Relaxed structures from a DFT study of these cases:
- a Ga dangling bond (backed by three N) with added F near the interface of Al2SiO5 on GaN(0001)
- a Ga dangling bond (backed by three N) near the interface of Al2SiO5 on GaN(0001)

They can include metastable forms and reference structures, such as a clean host or a free molecule. Learned potentials proposed many of the starting structures, and made any amorphous part.

A periodic cell (Al30FGa75H3N75O76Si15), relaxed in HSE06:
275
Lattice="11.4785 0 0 -0.4415 11.47 0 0.5053 -0.5656 23.5528" pbc="T T T"
N 3.578 0.927 0.038
N 0.455 1.668 0.069
N 2.683 3.966 0.09
N 8.059 5.554 0.091
N 10.273 7.848 0.073
N 7.228 8.602 0.064
N 0.987 10.137 0.056
N 9.371 10.872 0.087
Ga 8.45 0.726 0.5
Ga 5.376 1.493 0.495
Ga 3.623 7.539 0.528
Ga 10.674 3.012 0.643
Ga 7.558 3.734 0.552
Ga 4.494 4.517 0.583
Ga 1.403 5.301 0.619
Ga 9.864 6.005 0.611
Ga 6.679 6.823 0.632
Ga 5.839 9.834 0.563
Ga 2.811 10.558 0.596
Ga 2.232 2.195 0.69
Ga 0.578 8.331 0.66
Ga 8.928 9.082 0.731
Ga -0.341 11.383 0.721
N 8.463 0.69 2.485
N 5.39 1.446 2.48
N 7.588 3.74 2.521
N 3.608 7.564 2.532
N 5.84 9.883 2.532
N 2.284 2.194 2.616
N 10.68 2.983 2.592
N 4.501 4.499 2.555
N 1.418 5.297 2.577
N 9.816 6.041 2.572
N 6.712 6.81 2.589
N 0.553 8.334 2.594
N 8.938 9.101 2.647
N 2.751 10.62 2.56
N -0.354 11.381 2.64
Ga 6.707 0.188 3.171
Ga 3.637 0.927 3.194
Ga 0.52 1.705 3.247
Ga 8.903 2.47 3.173
Ga 5.824 3.229 3.162
Ga 2.741 4 3.19
Ga 11.136 4.769 3.209
Ga 8.036 5.526 3.181
Ga 4.935 6.29 3.171
Ga 1.878 7.062 3.228
Ga 10.266 7.817 3.232
Ga 7.146 8.594 3.205
Ga 4.073 9.34 3.175
Ga 0.997 10.117 3.234
Ga 9.342 10.9 3.225
N 6.715 0.183 5.136
N 8.918 2.465 5.132
N 5.827 3.231 5.123
N 8.04 5.526 5.141
N 4.94 6.292 5.133
N 4.068 9.352 5.143
N 3.627 0.934 5.155
N 0.534 1.699 5.194
N 2.738 3.991 5.152
N 11.139 4.761 5.157
N 1.865 7.064 5.176
N 10.26 7.832 5.181
N 7.15 8.595 5.16
N 0.984 10.125 5.184
N 9.358 10.893 5.173
Ga 11.568 -0.085 5.822
Ga 8.477 0.693 5.793
Ga 5.386 1.457 5.777
Ga 2.307 2.212 5.808
Ga 10.682 2.981 5.782
Ga 7.591 3.737 5.762
Ga 4.504 4.511 5.768
Ga 1.428 5.273 5.789
Ga 9.811 6.035 5.768
Ga 6.702 6.802 5.765
Ga 3.638 7.569 5.793
Ga 0.552 8.343 5.817
Ga 8.916 9.103 5.791
Ga 5.824 9.867 5.788
Ga 2.753 10.621 5.811
N 8.494 0.691 7.748
N 5.378 1.462 7.727
N 10.693 2.981 7.734
N 7.595 3.733 7.716
N 4.499 4.512 7.723
N 1.434 5.277 7.738
N 9.825 6.035 7.711
N 6.699 6.801 7.722
N 3.64 7.565 7.741
N 5.824 9.868 7.747
N 11.56 -0.089 7.789
N 2.303 2.207 7.781
N 0.561 8.361 7.771
N 8.918 9.101 7.753
N 2.747 10.618 7.776
Ga 6.712 0.197 8.342
Ga 8.045 5.532 8.302
Ga 10.266 7.82 8.331
Ga 3.637 0.923 8.408
Ga 0.52 1.704 8.388
Ga 8.934 2.481 8.371
Ga 5.817 3.249 8.359
Ga 2.75 4.009 8.393
Ga 11.151 4.762 8.352
Ga 4.938 6.28 8.397
Ga 1.883 7.06 8.382
Ga 7.144 8.579 8.364
Ga 4.065 9.33 8.422
Ga 9.349 10.876 8.416
Ga 0.988 10.145 8.452
N 8.067 5.544 10.225
N 6.711 0.224 10.264
N 8.954 2.494 10.332
N 5.812 3.265 10.307
N 11.17 4.763 10.3
N 1.879 7.067 10.316
N 10.282 7.814 10.268
N 7.143 8.565 10.332
N 3.637 0.912 10.382
N 0.502 1.7 10.352
N 2.738 4.014 10.365
N 4.932 6.257 10.355
N 4.073 9.299 10.376
N 9.313 10.855 10.429
N 0.976 10.185 10.451
Ga 9.823 6.038 10.845
Ga 5.403 1.467 10.927
Ga 2.288 2.21 10.882
Ga 7.597 3.793 10.854
Ga 6.71 6.759 10.899
Ga 0.554 8.343 10.903
Ga 8.916 9.016 10.9
Ga 5.835 9.89 10.912
Ga 11.503 -0.052 11.05
Ga 8.433 0.724 10.957
Ga 10.706 3.017 10.981
Ga 1.427 5.314 10.966
Ga 4.499 4.504 11.052
Ga 3.625 7.522 11.098
Ga 2.804 10.583 11.107
F 9.18 8.402 12.634
O 6.045 10.358 12.614
O 2.243 2.084 12.74
O 7.553 3.818 12.701
O 9.785 5.628 12.662
O 6.841 6.375 12.673
O 0.713 8.279 12.699
O 8.349 1.107 12.815
O 5.459 1.79 12.791
O 11.102 0.386 12.902
O 11.132 3.163 12.878
O 4.183 4.133 12.929
O 1.193 5.458 12.868
O 3.552 7.065 12.864
O 3.243 10.352 12.88
Al 7.106 2.255 13.413
Al 0.633 1.787 13.527
Al 11.128 4.842 13.494
Al 8.207 5.396 13.511
Al 3.869 2.175 13.597
Al 9.512 0.238 13.867
Al 2.278 6.497 13.853
O 8.226 10.12 13.968
Si 6.532 10.07 14.087
Si 0.601 8.717 14.21
Al 6.379 7.004 14.284
Si 2.832 10.731 14.378
Si 4.355 4.667 14.475
O 1.283 10.153 14.482
O 3.436 0.828 14.608
O 8.125 6.937 14.637
O 6.023 8.631 14.576
Al 8.902 8.536 14.706
O 8.885 4.423 14.827
O 5.604 5.549 14.849
O 10.655 8.381 14.881
O 1.417 7.528 15.029
O 7.137 2.404 15.083
O 4.16 3.156 15.133
O 3.021 5.397 15.124
O 6.538 -0.305 15.157
O 0.825 1.733 15.195
O 11.224 5.333 15.24
O 9.746 0.816 15.433
O 3.564 10.253 15.829
Si 9.819 4.806 16.022
Al 11.543 6.928 16.305
O 8.577 9.211 16.279
Al 1.129 0.906 16.617
Si 6.733 2.428 16.586
Al 5.217 11.063 16.633
O 5.38 1.494 16.847
Al 3.741 2.385 16.773
O 10.149 3.46 16.904
O 9.673 6.165 16.919
O 0.803 10.648 16.93
Al 9.53 1.312 17.013
O 1.751 3.526 17.044
Al 2.749 5.044 16.99
O 6.635 3.875 17.232
O 2.766 1.008 17.311
O 1.43 6.224 17.337
Al 2.698 10.65 17.386
O 7.835 1.616 17.544
O 11.233 8.182 17.501
O 4.038 3.893 17.723
O 3.86 6.61 17.719
O 6.681 6.757 17.741
Si 8.176 9.672 17.717
O 6.568 10.13 17.73
Al 11.702 3.298 17.776
O 11.311 1.426 17.899
Si 0.44 9.482 18.022
O 9.431 -0.314 18.143
Al 8.421 6.728 18.179
O 2.069 9.098 18.218
O 4.261 10.798 18.191
Al 2.346 7.331 18.415
Si 5.296 6.893 18.534
Al 5.582 4.093 18.594
O 8.473 8.44 18.725
Al 5.488 10.051 19.198
Al 10.747 0.163 19.252
O 11.326 4.103 19.276
O 8.829 5.319 19.252
O 4.995 8.307 19.283
O 11.29 10.252 19.257
Al 7.539 1.733 19.402
O 9.157 2.555 19.492
O 6.189 2.812 19.641
O 5.364 5.58 19.561
Si 9.739 4.107 19.696
O 7.141 0.064 19.96
O 2.055 6.959 20.031
O 10.669 0.909 20.907
O 5.354 10.03 21.066
O 1.753 -0.362 21.341
O 1.406 2.567 21.314
O 10.072 3.843 21.33
O 2.312 4.729 21.305
O 9.384 7.303 21.314
O 7.638 1.968 21.355
O 4.595 2.622 21.419
O 6.342 7.488 21.366
O 2.915 9.038 21.376
O 8.034 9.828 21.356
Al 9.415 2.153 21.541
Si 6.223 2.935 21.521
Al 0.442 4.237 21.538
O 6.677 4.476 21.506
Al 5.645 5.872 21.513
O 0.297 6.044 21.485
Si 2.391 6.361 21.483
O 4.031 6.684 21.503
Al 4.6 8.44 21.52
O 0.223 8.659 21.473
Si 6.761 10.789 21.477
Al 7.919 8.119 21.723
Al 0.818 0.994 21.765
Al 3.034 3.212 21.797
Si 1.515 9.596 21.835
Si 10.869 7.325 21.87
H 4.028 0.361 22.573
H 8.527 4.997 22.625
H 9.88 10.224 22.623
N 7.174 -0.345 23.252
N 9.452 1.933 23.437
N 6.301 2.692 23.425
N 2.304 6.526 23.371
N 11.679 4.174 23.506
N 5.459 5.716 23.536
N 4.622 8.744 23.496

A periodic cell (Al30FGa75H4N75O76Si15, charge +1), relaxed in r2SCAN:
276
Lattice="11.4785 0 0 -0.4415 11.47 0 0.5053 -0.5656 23.5528" pbc="T T T"
N 3.568 0.919 0.02
N 8.066 5.569 0.043
N 7.228 8.607 0.027
N 0.98 10.133 0.039
N 0.451 1.665 0.067
N 2.679 3.961 0.07
N 10.272 7.841 0.06
N 9.384 10.86 0.053
Ga 8.437 0.693 0.429
Ga 5.367 1.49 0.469
Ga 7.531 3.756 0.469
Ga 3.624 7.529 0.516
Ga 5.829 9.82 0.537
Ga 10.668 3.002 0.637
Ga 4.487 4.517 0.557
Ga 1.403 5.291 0.616
Ga 9.866 6.002 0.597
Ga 6.682 6.831 0.603
Ga 0.574 8.329 0.647
Ga 2.805 10.547 0.576
Ga 2.232 2.193 0.677
Ga 8.925 9.076 0.708
Ga -0.34 11.379 0.718
N 8.433 0.636 2.413
N 7.533 3.778 2.435
N 5.384 1.441 2.458
N 4.485 4.503 2.536
N 3.602 7.55 2.518
N 5.823 9.853 2.506
N 2.744 10.612 2.546
N 2.282 2.195 2.607
N 10.629 2.961 2.618
N 1.407 5.285 2.578
N 9.818 6.031 2.568
N 6.714 6.809 2.568
N 0.551 8.332 2.586
N 8.939 9.095 2.631
N -0.357 11.388 2.646
Ga 8.787 2.446 2.956
Ga 6.679 0.152 3.131
Ga 5.797 3.231 3.125
Ga 3.636 0.916 3.175
Ga 2.738 3.998 3.185
Ga 11.126 4.755 3.204
Ga 8.034 5.527 3.152
Ga 4.938 6.288 3.153
Ga 1.874 7.06 3.213
Ga 10.267 7.812 3.221
Ga 7.146 8.589 3.188
Ga 4.06 9.325 3.159
Ga 0.994 10.114 3.232
Ga 9.336 10.895 3.205
Ga 0.525 1.708 3.258
N 8.35 2.307 4.922
N 6.633 0.085 5.098
N 3.679 0.898 5.136
N 5.805 3.218 5.099
N 8.069 5.524 5.125
N 4.962 6.289 5.122
N 7.164 8.587 5.148
N 4.047 9.325 5.128
N 0.709 1.686 5.216
F 9.866 2.175 5.168
N 2.757 3.999 5.157
N 11.206 4.814 5.164
N 1.887 7.096 5.165
N 10.277 7.824 5.175
N 0.981 10.13 5.185
N 9.358 10.899 5.163
Ga 11.584 -0.072 5.841
Ga 8.344 0.506 5.806
Ga 5.409 1.428 5.771
Ga 2.457 2.19 5.828
Ga 7.501 3.823 5.797
Ga 4.514 4.524 5.772
Ga 1.508 5.345 5.802
Ga 9.832 6.042 5.793
Ga 6.72 6.806 5.763
Ga 3.656 7.564 5.796
Ga 0.56 8.353 5.828
Ga 8.935 9.088 5.787
Ga 5.788 9.803 5.787
Ga 2.757 10.605 5.817
Ga 11.251 3.143 6.002
N 8.508 0.691 7.718
N 5.407 1.462 7.719
N 7.629 3.743 7.716
N 4.53 4.513 7.724
N 9.854 6.042 7.731
N 6.726 6.797 7.714
N 3.665 7.561 7.742
N 8.945 9.1 7.743
N 5.838 9.864 7.741
N 11.583 -0.085 7.803
N 2.349 2.208 7.798
N 10.778 3.005 7.812
N 1.464 5.283 7.751
N 0.585 8.36 7.782
N 2.764 10.616 7.785
Ga 8.969 2.477 8.349
Ga 8.075 5.548 8.327
Ga 6.724 0.191 8.356
Ga 3.673 0.913 8.43
Ga 5.838 3.244 8.374
Ga 2.785 4.013 8.417
Ga 11.187 4.813 8.431
Ga 4.966 6.284 8.41
Ga 1.914 7.071 8.409
Ga 10.29 7.837 8.374
Ga 7.17 8.581 8.367
Ga 4.084 9.325 8.437
Ga 9.368 10.87 8.429
Ga 0.583 1.674 8.456
Ga 1.009 10.137 8.482
N 8.096 5.553 10.245
N 6.733 0.228 10.267
N 8.977 2.493 10.31
N 5.837 3.266 10.313
N 1.915 7.059 10.336
N 10.322 7.821 10.307
N 7.161 8.571 10.304
N 3.662 0.913 10.394
N 0.533 1.691 10.393
N 2.765 4.012 10.379
N 11.191 4.773 10.354
N 4.957 6.262 10.365
N 4.088 9.299 10.385
N 9.328 10.864 10.402
N 0.997 10.173 10.493
Ga 2.319 2.21 10.912
Ga 7.624 3.795 10.853
Ga 9.845 6.056 10.887
Ga 6.734 6.782 10.902
Ga 5.862 9.884 10.905
Ga 8.46 0.72 10.964
Ga 5.427 1.465 10.951
Ga 10.719 3.01 10.994
Ga 1.464 5.309 10.999
Ga 0.598 8.326 10.959
Ga 8.924 9.026 11.013
Ga 11.505 -0.069 11.072
Ga 4.528 4.513 11.067
Ga 3.659 7.527 11.13
Ga 2.834 10.588 11.131
H 9.039 8.67 12.492
O 6.029 10.376 12.604
O 7.597 3.83 12.698
O 9.803 5.686 12.723
O 6.845 6.402 12.684
O 8.371 1.093 12.827
O 5.473 1.82 12.801
O 2.251 2.098 12.764
O 0.963 8.182 12.763
O 11.101 0.372 12.912
O 11.111 3.16 12.893
O 4.18 4.164 12.927
O 1.2 5.454 12.888
O 3.579 7.071 12.902
O 3.321 10.411 12.891
Al 7.131 2.265 13.412
Al 0.629 1.781 13.527
Al 11.148 4.834 13.51
Al 8.198 5.433 13.521
Al 3.885 2.236 13.618
Al 2.169 6.657 13.818
Al 9.516 0.182 13.893
O 8.145 10.095 14.017
Si 6.457 10.088 14.096
Si 0.555 8.825 14.193
Al 6.354 7.047 14.29
O 1.335 10.214 14.439
Si 2.88 10.786 14.383
Si 4.29 4.762 14.464
O 10.496 8.887 14.482
O 3.479 0.883 14.641
O 8.129 7.039 14.624
O 5.937 8.657 14.607
O 8.762 4.474 14.886
O 5.573 5.598 14.858
Al 8.839 8.636 14.861
O 7.116 2.407 15.08
O 4.095 3.248 15.145
O 2.961 5.512 15.114
O 1.163 7.547 15.092
O 6.477 -0.273 15.158
O 0.797 1.739 15.198
O 11.197 5.249 15.282
O 9.737 0.761 15.469
O 3.554 10.267 15.844
Si 9.763 4.759 16.045
Al 0.094 6.762 16.442
O 8.624 9.235 16.431
Al 5.611 -0.371 16.647
Al 1.063 0.837 16.584
Si 6.677 2.445 16.575
O 5.311 1.526 16.842
Al 3.635 2.404 16.761
O 10.105 3.376 16.88
O 0.754 10.588 16.877
Al 9.496 1.374 17.015
O 1.765 3.52 16.991
Al 2.775 5.051 16.98
O 9.689 6.119 16.964
O 6.614 3.9 17.218
O 2.691 0.984 17.302
O 1.455 6.187 17.427
O 11.149 8.159 17.403
Al 2.652 10.641 17.389
O 7.778 1.611 17.522
Al 11.712 3.252 17.732
O 4.01 3.894 17.749
O 3.881 6.616 17.691
O 6.699 6.796 17.724
Si 8.136 9.706 17.84
O 6.522 10.13 17.752
O 11.305 1.397 17.894
Si 0.384 9.432 17.973
O 9.357 -0.275 18.239
Al 8.419 6.743 18.226
O 2.019 9.065 18.193
O 4.204 10.816 18.21
Al 2.404 7.335 18.448
Si 5.31 6.906 18.516
Al 5.564 4.09 18.588
O 8.427 8.45 18.837
O 11.308 4.106 19.198
Al 5.428 10.067 19.208
O 11.239 10.197 19.216
Al 10.742 0.149 19.256
O 8.805 5.312 19.271
O 4.946 8.307 19.279
Al 7.53 1.718 19.373
O 9.152 2.542 19.454
O 5.378 5.591 19.544
O 6.191 2.812 19.627
Si 9.737 4.094 19.669
O 7.074 0.073 19.946
O 2.048 6.965 20.049
O 10.665 0.895 20.909
O 5.332 10.022 21.071
O 1.731 -0.371 21.308
O 7.643 1.958 21.337
O 1.393 2.56 21.301
O 10.089 3.817 21.3
O 2.309 4.719 21.293
O 9.376 7.292 21.294
O 6.342 7.491 21.336
O 8.029 9.858 21.332
O 4.582 2.598 21.386
O 2.911 9.041 21.357
Al 9.416 2.138 21.521
Si 6.213 2.921 21.482
Al 0.441 4.225 21.541
O 6.676 4.464 21.489
Al 5.657 5.868 21.486
O 0.27 6.019 21.47
Si 2.402 6.347 21.485
O 4.036 6.671 21.495
Al 4.592 8.43 21.501
O 0.214 8.647 21.451
Si 6.737 10.798 21.458
Al 7.92 8.138 21.671
Al 0.811 0.987 21.759
Al 3.029 3.197 21.773
Si 1.504 9.589 21.811
Si 10.861 7.311 21.852
H 4.017 0.353 22.552
H 8.553 5.045 22.576
H 9.926 10.2 22.588
N 7.155 -0.351 23.232
N 9.443 1.928 23.426
N 6.28 2.685 23.389
N 2.3 6.515 23.365
N 11.677 4.162 23.508
N 5.464 5.713 23.518
N 4.612 8.731 23.478

A periodic cell (Al30FGa75H4N75O76Si15, charge +1), relaxed in r2SCAN:
276
Lattice="11.4785 0 0 -0.4415 11.47 0 0.5053 -0.5656 23.5528" pbc="T T T"
N 3.564 0.92 0.018
N 10.279 7.828 0.043
N 7.209 8.594 -0.001
N 0.974 10.133 0.044
N 0.45 1.654 0.069
N 2.682 3.958 0.079
N 8.064 5.548 0.065
N 9.361 10.865 0.074
Ga 8.422 0.734 0.442
Ga 5.359 1.497 0.473
Ga 7.557 3.731 0.533
Ga 3.621 7.527 0.516
Ga 5.832 9.827 0.53
Ga 10.672 2.998 0.645
Ga 4.494 4.513 0.564
Ga 1.404 5.291 0.619
Ga 9.867 5.991 0.595
Ga 6.677 6.816 0.593
Ga 0.574 8.324 0.647
Ga 2.803 10.551 0.577
Ga 2.227 2.191 0.68
Ga 8.912 9.042 0.652
Ga -0.349 11.374 0.722
N 8.406 0.704 2.422
N 5.361 1.456 2.459
N 7.586 3.737 2.507
N 4.498 4.497 2.538
N 3.6 7.556 2.522
N 5.831 9.873 2.506
N 2.273 2.192 2.609
N 10.679 2.964 2.604
N 1.414 5.294 2.578
N 9.82 6.026 2.561
N 6.705 6.792 2.557
N 0.55 8.335 2.59
N 8.914 9.035 2.567
N 2.736 10.621 2.552
N 11.068 11.364 2.671
Ga 9.231 10.85 3.025
Ga 6.658 0.19 3.132
Ga 5.819 3.232 3.147
Ga 4.064 9.332 3.15
Ga 3.623 0.93 3.187
Ga 8.892 2.461 3.154
Ga 2.744 4.003 3.178
Ga 11.135 4.757 3.21
Ga 8.037 5.522 3.162
Ga 4.932 6.284 3.151
Ga 1.873 7.06 3.227
Ga 10.265 7.803 3.205
Ga 7.127 8.568 3.166
Ga 0.984 10.116 3.229
Ga 0.523 1.696 3.264
N 8.795 10.716 4.97
N 6.579 0.192 5.1
N 8.914 2.448 5.124
N 5.835 3.244 5.116
N 2.781 4.054 5.14
N 8.056 5.533 5.129
N 4.952 6.305 5.116
N 7.134 8.575 5.129
N 4.094 9.325 5.122
N 3.605 0.945 5.158
N 0.665 1.795 5.22
N 11.148 4.748 5.161
N 1.865 7.072 5.179
N 10.286 7.831 5.165
N 1.068 10.107 5.19
F 10.435 0.154 5.267
Ga 8.252 0.765 5.801
Ga 5.339 1.492 5.783
Ga 2.402 2.319 5.832
Ga 10.696 2.966 5.8
Ga 7.6 3.754 5.756
Ga 4.537 4.544 5.771
Ga 1.434 5.284 5.798
Ga 9.83 6.024 5.772
Ga 6.7 6.786 5.761
Ga 3.644 7.559 5.795
Ga 0.569 8.345 5.847
Ga 8.888 8.964 5.824
Ga 5.826 9.856 5.779
Ga 2.859 10.601 5.821
Ga 0.667 0.069 6.049
N 8.503 0.691 7.712
N 5.394 1.474 7.73
N 10.71 2.978 7.747
N 7.615 3.74 7.712
N 4.523 4.527 7.725
N 1.448 5.281 7.747
N 9.847 6.048 7.715
N 6.723 6.809 7.712
N 3.658 7.57 7.742
N 8.959 9.101 7.743
N 5.845 9.873 7.733
N 2.337 2.228 7.802
N 0.588 8.37 7.796
N 2.776 10.623 7.791
N 0.177 -0.071 7.868
Ga 8.066 5.542 8.31
Ga 6.719 0.198 8.355
Ga 3.662 0.933 8.437
Ga 8.946 2.483 8.376
Ga 5.836 3.262 8.37
Ga 2.779 4.032 8.417
Ga 11.165 4.769 8.368
Ga 4.963 6.293 8.41
Ga 1.907 7.059 8.405
Ga 10.3 7.823 8.382
Ga 7.169 8.588 8.37
Ga 4.095 9.325 8.44
Ga 9.38 10.886 8.392
Ga 0.555 1.753 8.46
Ga 1.046 10.116 8.55
N 8.087 5.555 10.233
N 6.727 0.233 10.268
N 8.96 2.496 10.332
N 5.826 3.274 10.313
N 11.18 4.762 10.316
N 1.91 7.06 10.335
N 10.322 7.818 10.311
N 7.167 8.578 10.303
N 3.652 0.918 10.401
N 0.523 1.713 10.396
N 2.76 4.02 10.378
N 4.955 6.27 10.364
N 4.09 9.303 10.387
N 9.336 10.878 10.366
N 1.004 10.168 10.532
Ga 5.422 1.474 10.948
Ga 2.312 2.221 10.915
Ga 7.609 3.801 10.857
Ga 9.841 6.045 10.867
Ga 6.735 6.787 10.896
Ga 5.864 9.888 10.908
Ga 8.457 0.719 10.963
Ga 10.703 3.02 11.002
Ga 1.444 5.307 10.983
Ga 0.595 8.316 10.978
Ga 8.934 9.042 10.999
Ga 11.502 -0.055 11.064
Ga 4.521 4.521 11.067
Ga 3.654 7.527 11.13
Ga 2.844 10.593 11.149
H 9.072 8.757 12.488
O 6.042 10.367 12.607
O 7.585 3.833 12.701
O 9.798 5.684 12.708
O 6.845 6.41 12.679
O 8.365 1.086 12.83
O 5.469 1.819 12.802
O 2.244 2.1 12.767
O 0.964 8.169 12.78
O 11.093 0.374 12.907
O 11.101 3.164 12.898
O 4.175 4.164 12.924
O 1.189 5.455 12.877
O 3.574 7.071 12.901
O 3.335 10.406 12.904
Al 7.127 2.263 13.413
Al 0.621 1.783 13.526
Al 11.14 4.839 13.508
Al 8.195 5.436 13.514
Al 3.881 2.239 13.618
Al 2.157 6.661 13.81
Al 9.511 0.178 13.896
O 8.141 10.091 14.04
Si 6.453 10.084 14.104
Si 0.554 8.825 14.206
Al 6.35 7.048 14.287
O 1.333 10.216 14.435
Si 2.88 10.788 14.389
Si 4.284 4.766 14.46
O 10.494 8.888 14.492
O 3.474 0.886 14.644
O 8.127 7.041 14.619
O 5.928 8.655 14.615
O 8.764 4.477 14.877
O 5.569 5.599 14.852
Al 8.838 8.633 14.877
O 7.117 2.405 15.082
O 4.091 3.251 15.144
O 2.954 5.515 15.108
O 1.163 7.55 15.105
O 6.466 -0.273 15.161
O 0.788 1.733 15.197
O 11.194 5.253 15.281
O 9.734 0.755 15.473
O 3.549 10.269 15.851
Si 9.76 4.76 16.041
Al 0.093 6.759 16.449
O 8.625 9.214 16.453
Al 1.053 0.826 16.579
Si 6.67 2.445 16.575
Al 5.604 -0.367 16.652
O 5.303 1.528 16.841
Al 3.62 2.406 16.76
O 10.102 3.374 16.87
O 0.746 10.578 16.875
Al 9.49 1.376 17.015
O 1.768 3.516 16.978
Al 2.775 5.051 16.976
O 9.684 6.12 16.962
O 6.607 3.9 17.218
O 2.681 0.981 17.301
O 1.454 6.182 17.43
O 11.147 8.15 17.419
Al 2.646 10.641 17.395
O 7.771 1.611 17.524
Al 11.713 3.248 17.716
O 3.881 6.614 17.684
O 6.697 6.795 17.727
O 4.005 3.892 17.752
O 6.518 10.13 17.757
O 11.3 1.394 17.89
Si 8.131 9.704 17.854
Si 0.381 9.428 17.979
O 9.351 -0.277 18.246
Al 8.417 6.744 18.228
O 2.017 9.064 18.197
O 4.199 10.821 18.216
Al 2.406 7.334 18.446
Si 5.306 6.905 18.515
Al 5.559 4.087 18.589
O 8.413 8.448 18.857
O 11.311 4.103 19.18
Al 5.422 10.066 19.211
O 11.237 10.2 19.218
Al 10.739 0.152 19.257
O 8.809 5.313 19.269
O 4.935 8.308 19.272
Al 7.528 1.722 19.376
O 9.153 2.544 19.451
O 5.371 5.589 19.544
O 6.192 2.818 19.633
Si 9.744 4.094 19.662
O 7.069 0.078 19.951
O 2.055 6.966 20.047
O 10.667 0.899 20.909
O 5.334 10.018 21.073
O 1.731 -0.373 21.308
O 7.65 1.962 21.339
O 1.403 2.556 21.308
O 10.1 3.821 21.293
O 2.318 4.715 21.295
O 9.381 7.291 21.287
O 6.335 7.489 21.316
O 8.029 9.861 21.334
O 4.599 2.601 21.409
O 0.218 8.644 21.448
O 2.912 9.043 21.365
Al 9.421 2.146 21.522
Si 6.229 2.929 21.497
Al 0.45 4.219 21.546
O 6.687 4.472 21.493
Al 5.653 5.867 21.482
O 0.282 6.014 21.457
Si 2.401 6.344 21.484
O 4.034 6.673 21.498
Al 4.59 8.428 21.503
Si 6.736 10.802 21.46
Al 7.914 8.134 21.641
Al 0.812 0.984 21.761
Al 3.039 3.195 21.782
Si 10.868 7.303 21.838
Si 1.503 9.589 21.813
H 4.013 0.353 22.55
H 8.537 4.991 22.597
H 9.891 10.231 22.606
N 7.151 -0.344 23.234
N 9.456 1.937 23.419
N 6.302 2.689 23.409
N 2.299 6.514 23.365
N 11.682 4.157 23.505
N 5.457 5.71 23.514
N 4.611 8.733 23.484
